Relaxed structures: P-3m1 Ti2O(01-11) on Pm-3m ScPd3(100)

3 cells of Ti2O(01-11) on 3 of ScPd3(100), with [11-2-3] along [011]; the film is strained by +2.0% and −4.0% in the plane and +0.9% along its normal. The learned potential PET-MAD placed the film on the substrate, for up to three pairs of terminations. DFT then relaxed up to 6 Å on each side of the interface, with the rest of the substrate held and the rest of the film rigid, and the same atoms of each slab alone.

The interface (18 O, 27 Pd, 9 Sc and 36 Ti atoms), relaxed in r2SCAN+rVV10:
90
Lattice="3.9657 3.9657 0 -7.9315 3.9657 0 0 0 38.4" pbc="T T F"
Sc 0 0 7.417
Pd -1.988 1.98 7.421
Pd 1.978 1.98 7.421
Sc -3.965 3.966 7.417
Sc 0 3.966 7.417
Pd -1.988 5.946 7.421
Pd -0.001 1.98 9.338
Pd -5.949 3.965 9.338
Pd -1.983 3.965 9.338
Pd 1.983 3.965 9.338
Pd -3.967 5.946 9.338
Pd -0.001 5.946 9.338
Pd -1.984 1.984 11.33
Pd 1.982 1.984 11.33
Pd -1.984 5.95 11.33
Sc -3.966 3.964 11.352
Sc 0 3.964 11.352
Sc -3.966 7.93 11.352
Pd -3.971 1.987 13.319
Pd 0 1.983 13.316
Pd -5.963 3.957 13.319
Pd -1.98 3.969 13.305
Pd 1.976 3.969 13.317
Pd -3.973 5.94 13.32
Sc 3.911 3.939 15.23
Sc -3.989 3.954 15.218
Pd -1.941 2.048 15.294
Pd 1.949 1.95 15.304
Sc 0.041 3.991 15.255
Pd -1.999 5.912 15.315
Pd -3.911 2.045 17.194
Pd 1.993 3.936 17.234
Pd -6.14 3.971 17.259
Pd -3.993 5.881 17.287
Pd -0.113 2.012 17.387
Pd -1.906 4.043 17.407
Ti -5.337 2.767 19.331
Ti -0.016 4.121 19.268
Ti 1.347 1.537 19.373
Ti -1.526 1.567 19.509
Ti -4.132 6.845 19.563
O -3.449 2.159 19.724
O 1.873 3.509 19.747
Ti -2.839 4.178 19.66
O -4.753 4.763 19.739
Ti -3.716 1.955 21.709
Ti 1.576 3.293 21.718
Ti -5.038 4.605 21.716
O -1.729 1.387 21.752
O -3.048 4.025 21.783
O -4.369 6.678 21.756
Ti 0.231 0.807 21.898
Ti -1.076 3.43 21.884
Ti -2.415 6.091 21.916
Ti -1.997 1.2 23.924
Ti -3.32 3.84 23.923
Ti -4.643 6.488 23.925
O -0.038 0.601 24.035
O -1.361 3.245 24.037
O -2.683 5.889 24.041
Ti 0.607 2.651 24.21
Ti -6.002 3.973 24.21
Ti -0.715 5.294 24.21
Ti -0.328 0.391 26.174
Ti -1.65 3.035 26.174
Ti -2.972 5.678 26.174
O 0.316 2.473 26.329
O -6.293 3.795 26.329
O -1.006 5.117 26.329
Ti -4.316 3.2 26.468
Ti 0.972 4.522 26.468
Ti -5.638 5.844 26.468
Ti 0.035 2.296 28.428
Ti -6.575 3.618 28.428
Ti -1.287 4.94 28.428
O -4.621 3.002 28.561
O 0.667 4.324 28.561
O -5.942 5.646 28.561
Ti -2.65 2.392 28.739
Ti 2.637 3.714 28.739
Ti -3.972 5.036 28.739
Ti -4.763 2.911 30.63
Ti 0.524 4.233 30.63
Ti -6.085 5.555 30.63
Ti -0.917 1.618 30.889
Ti -2.239 4.261 30.889
Ti -3.56 6.905 30.889
O -2.81 2.288 30.987
O 2.477 3.61 30.987
O -4.132 4.932 30.987

The strained slab of P-3m1 Ti2O(01-11) alone (18 O and 36 Ti atoms), relaxed in r2SCAN+rVV10:
54
Lattice="3.9657 3.9657 0 -7.9315 3.9657 0 0 0 25.6" pbc="T T F"
O -3.539 2.144 6.97
O 1.748 3.466 6.97
O -4.861 4.788 6.97
Ti 1.154 1.494 7.077
Ti -5.455 2.816 7.077
Ti -0.168 4.138 7.077
Ti -1.622 1.471 7.37
Ti -2.944 4.115 7.37
Ti -4.265 6.759 7.37
Ti -3.705 1.995 9.232
Ti 1.582 3.316 9.232
Ti -5.027 4.638 9.232
O -1.743 1.383 9.429
O -3.065 4.027 9.429
O -4.387 6.671 9.429
Ti 0.235 0.789 9.561
Ti -1.087 3.433 9.561
Ti -2.409 6.077 9.561
Ti -2.029 1.189 11.511
Ti -3.351 3.833 11.511
Ti -4.673 6.477 11.511
O -0.057 0.602 11.665
O -1.379 3.246 11.665
O -2.701 5.889 11.665
Ti 0.594 2.656 11.816
Ti -6.016 3.978 11.816
Ti -0.728 5.299 11.816
Ti -0.342 0.396 13.781
Ti -1.663 3.04 13.781
Ti -2.985 5.683 13.781
O 0.303 2.478 13.935
O -6.307 3.8 13.935
O -1.019 5.122 13.935
Ti -4.33 3.205 14.075
Ti 0.958 4.527 14.075
Ti -5.651 5.849 14.075
Ti 0.021 2.301 16.034
Ti -6.588 3.623 16.034
Ti -1.301 4.945 16.034
O -4.634 3.007 16.167
O 0.654 4.329 16.167
O -5.956 5.651 16.167
Ti -2.664 2.397 16.346
Ti 2.624 3.719 16.346
Ti -3.986 5.041 16.346
Ti -4.777 2.916 18.236
Ti 0.511 4.238 18.236
Ti -6.098 5.56 18.236
Ti -0.93 1.623 18.496
Ti -2.252 4.266 18.496
Ti -3.574 6.91 18.496
O -2.824 2.293 18.594
O 2.464 3.615 18.594
O -4.146 4.937 18.594

The interface (18 O, 27 Pd, 9 Sc and 36 Ti atoms), relaxed in r2SCAN+rVV10:
90
Lattice="3.9657 3.9657 0 -7.9315 3.9657 0 0 0 38.4" pbc="T T F"
Pd -3.967 1.983 7.373
Pd -0.001 1.983 7.373
Pd -5.951 3.967 7.373
Pd -1.985 3.967 7.373
Pd 1.981 3.967 7.373
Pd -3.967 5.949 7.373
Sc 0 0.001 9.229
Sc -3.965 3.966 9.229
Sc 0 3.966 9.229
Pd -1.984 1.985 9.303
Pd 1.982 1.985 9.303
Pd -1.984 5.95 9.303
Pd -3.966 1.983 11.262
Pd 0 1.983 11.262
Pd -5.95 3.966 11.262
Pd -1.984 3.966 11.262
Pd 1.981 3.966 11.262
Pd -3.966 5.949 11.262
Pd -1.991 1.98 13.225
Sc -7.926 3.963 13.189
Sc -3.98 3.964 13.188
Sc 0.009 3.964 13.181
Pd -5.95 5.931 13.236
Pd -1.982 5.964 13.235
Pd -0.041 1.922 15.177
Pd -3.939 2.038 15.211
Pd 1.954 3.917 15.214
Pd -1.953 4.01 15.18
Pd -3.974 5.952 15.222
Pd -5.946 3.957 15.27
Sc -0.049 3.966 17.025
Sc -3.706 4.158 17.075
Sc -4.112 7.711 17.141
Pd -1.968 1.945 17.18
Pd 1.719 1.844 17.276
Pd -1.733 6.176 17.392
Ti -3.913 2.369 19.446
Ti 1.404 3.875 19.483
O -3.424 4.391 19.515
Ti -5.26 5.16 19.481
Ti -0.087 1.409 19.629
O -4.594 7.241 19.567
Ti -1.427 3.905 19.676
Ti -2.751 6.481 19.747
O -2.024 1.873 19.905
Ti 3.042 3.046 21.714
Ti -3.582 4.361 21.698
O -0.29 1.118 21.841
Ti -2.289 1.69 21.827
O -1.624 3.749 21.844
O -2.937 6.413 21.85
Ti 0.349 3.17 21.984
Ti -6.264 4.502 21.982
Ti -0.983 5.792 21.977
Ti -0.569 0.925 23.985
Ti -1.897 3.569 23.985
Ti -3.221 6.211 23.965
O 0.071 2.974 24.11
O -6.532 4.299 24.108
O -1.254 5.624 24.111
Ti 2.042 2.386 24.272
Ti -4.568 3.708 24.272
Ti 0.72 5.03 24.272
Ti -0.216 2.77 26.236
Ti -6.825 4.092 26.236
Ti -1.538 5.414 26.236
O 1.751 2.208 26.391
O -4.859 3.53 26.391
O 0.429 4.852 26.391
Ti -2.882 2.935 26.53
Ti 2.406 4.257 26.53
Ti -4.204 5.579 26.53
Ti 1.469 2.032 28.49
Ti -5.141 3.354 28.49
Ti 0.147 4.676 28.49
O -3.186 2.738 28.622
O 2.101 4.06 28.622
O -4.508 5.382 28.622
Ti -1.216 2.127 28.801
Ti -2.538 4.771 28.801
Ti -3.86 7.415 28.801
Ti -3.329 2.646 30.692
Ti 1.959 3.968 30.692
Ti -4.651 5.29 30.692
Ti 0.518 1.353 30.951
O -1.376 2.023 31.049
Ti -0.804 3.997 30.951
O -2.698 4.667 31.049
Ti -2.126 6.64 30.951
O -4.02 7.311 31.049
